Relaxed structures: Fm-3m BaO(100) on I4/mmm Sr2TiO4(001)

1 cell of BaO(100) on 1 of Sr2TiO4(001), with [01-1] along [010]; the film is strained by −0.5% and −0.5% in the plane and +0.6% along its normal. The learned potential PET-MAD placed the film on the substrate, for up to three pairs of terminations. DFT then relaxed up to 6 Å on each side of the interface, with the rest of the substrate held and the rest of the film rigid, and the same atoms of each slab alone.

The interface (7 Ba, 19 O, 6 Sr and 3 Ti atoms), relaxed in r2SCAN+rVV10:
35
Lattice="3.8813 0 0 0 3.8813 0 0 0 50.4" pbc="T T F"
O 3.874 3.88 7.347
Sr 1.946 1.946 7.514
Ti 0.002 0.004 9.287
O 1.937 0.001 9.301
O 3.878 1.942 9.299
Sr 1.942 1.944 11.146
O 3.876 0.001 11.3
O 1.941 1.941 13.613
Sr 0 0 13.772
O 1.941 0 15.603
O 0 1.941 15.603
Ti 1.941 1.941 15.603
Sr 0 0 17.434
O 1.941 1.941 17.593
O 0.002 0 19.896
Sr 1.942 1.939 20.061
O 1.943 0 21.887
O 0.003 1.941 21.887
Ti 0.002 3.879 21.878
Sr 1.943 1.939 23.736
O 0.003 0 23.855
O 1.944 1.94 26.337
Ba 0.005 3.879 26.434
Ba 1.947 1.938 29.193
O 0.003 3.88 29.228
O 1.947 1.938 31.959
Ba 0.006 3.879 31.959
Ba 1.947 1.938 34.734
O 0.006 3.879 34.734
O 1.947 1.938 37.508
Ba 0.006 3.879 37.508
Ba 1.95 1.942 40.295
O 3.881 0.001 40.354
O 1.942 1.93 42.894
Ba 0.006 3.877 43.038

The strained slab of Fm-3m BaO(100) alone (7 Ba and 7 O atoms), relaxed in r2SCAN+rVV10:
14
Lattice="3.8813 0 0 0 3.8813 0 0 0 30.24" pbc="T T F"
Ba 0.009 3.874 6.823
O 1.948 1.932 6.964
O 0.008 3.875 9.479
Ba 1.95 1.933 9.562
O 1.951 1.933 12.346
Ba 0.01 3.874 12.346
Ba 1.951 1.933 15.12
O 0.01 3.874 15.12
O 1.951 1.933 17.894
Ba 0.01 3.874 17.894
Ba 1.954 1.937 20.681
O 0.004 3.878 20.74
O 1.947 1.926 23.28
Ba 0.01 3.873 23.424
